Relaxed structures from a DFT study of Ru on W's site in free-standing monolayer 2H-WSe2

They can include metastable forms and reference structures, such as a clean host or a free molecule. Learned potentials proposed many of the starting structures, and made any amorphous part.

A slab (RuSe72W35, charge -1, net moment 1 μB), relaxed in rev-vdW-DF2:
108
Lattice="19.8263 0 0 -9.9132 17.1701 0 0 0 19" pbc="T T F"
Se 3.285 1.901 7.826
Se 6.596 1.901 7.829
Se 9.914 1.902 7.819
Se 13.232 1.901 7.827
Se 16.543 1.905 7.824
Se 0 2.032 7.75
Se -1.651 4.805 7.823
Se 1.653 4.803 7.824
Se 4.951 4.767 7.818
Se 8.259 4.76 7.823
Se 11.57 4.761 7.822
Se 14.876 4.769 7.817
Se -3.303 7.645 7.821
Se 3.305 7.643 7.821
Se 6.605 7.622 7.82
Se 9.914 7.619 7.82
Se 13.224 7.623 7.82
Se 0.001 7.66 7.813
Se -4.96 10.497 7.821
Se -1.652 10.505 7.82
Se 1.654 10.504 7.819
Se 4.961 10.495 7.82
Se 8.254 10.469 7.821
Se 11.575 10.471 7.822
Se 9.915 13.287 7.796
Se -6.607 13.354 7.791
Se -3.311 13.358 7.828
Se 0.001 13.36 7.818
Se 3.313 13.358 7.826
Se 6.609 13.351 7.79
Se -4.969 16.205 7.802
Se -1.656 16.216 7.822
Se 1.66 16.216 7.821
Se 4.974 16.206 7.8
Se -8.367 16.233 7.929
Se 8.368 16.231 7.926
W 9.915 -0.001 9.5
Ru -0.004 0.307 9.5
W -1.633 2.895 9.5
W 1.633 2.892 9.501
W 4.937 2.864 9.502
W 8.261 2.852 9.501
W 11.568 2.853 9.5
W 14.89 2.865 9.5
W -3.309 5.739 9.501
W 3.31 5.738 9.502
W 6.604 5.715 9.501
W 9.914 5.713 9.501
W 13.224 5.717 9.501
W 0.001 5.766 9.501
W -4.957 8.589 9.501
W -1.649 8.6 9.502
W 1.652 8.6 9.501
W 4.958 8.587 9.501
W 8.258 8.565 9.5
W 11.57 8.566 9.501
W -3.306 11.448 9.501
W 3.308 11.447 9.5
W 9.914 11.414 9.5
W -6.605 11.461 9.501
W 0.001 11.456 9.501
W 6.606 11.458 9.499
W 8.282 14.18 9.499
W 11.546 14.181 9.5
W -4.977 14.313 9.501
W -1.65 14.31 9.501
W 1.653 14.31 9.5
W 4.98 14.312 9.499
W -6.577 17.162 9.501
W -3.322 17.152 9.501
W 3.326 17.153 9.499
W 6.583 17.165 9.498
Se -8.368 16.233 11.071
Se 8.367 16.231 11.071
Se 3.284 1.901 11.176
Se 6.597 1.901 11.174
Se 9.915 1.902 11.182
Se 13.232 1.901 11.172
Se 16.543 1.904 11.175
Se -0.001 2.031 11.25
Se -1.651 4.804 11.178
Se 1.652 4.802 11.178
Se 4.951 4.767 11.185
Se 8.259 4.76 11.18
Se 11.57 4.76 11.179
Se 14.876 4.768 11.183
Se -3.304 7.645 11.182
Se 3.305 7.644 11.182
Se 6.605 7.622 11.181
Se 9.914 7.619 11.182
Se 13.223 7.623 11.181
Se 0.001 7.66 11.19
Se -4.961 10.497 11.181
Se -1.652 10.505 11.183
Se 1.655 10.505 11.182
Se 4.962 10.496 11.18
Se 8.254 10.47 11.178
Se 11.574 10.471 11.179
Se 9.914 13.288 11.203
Se -6.608 13.354 11.21
Se -3.311 13.359 11.175
Se 0.002 13.361 11.184
Se 3.314 13.359 11.173
Se 6.609 13.351 11.207
Se -4.969 16.205 11.2
Se -1.656 16.216 11.179
Se 1.661 16.216 11.178
Se 4.975 16.205 11.198
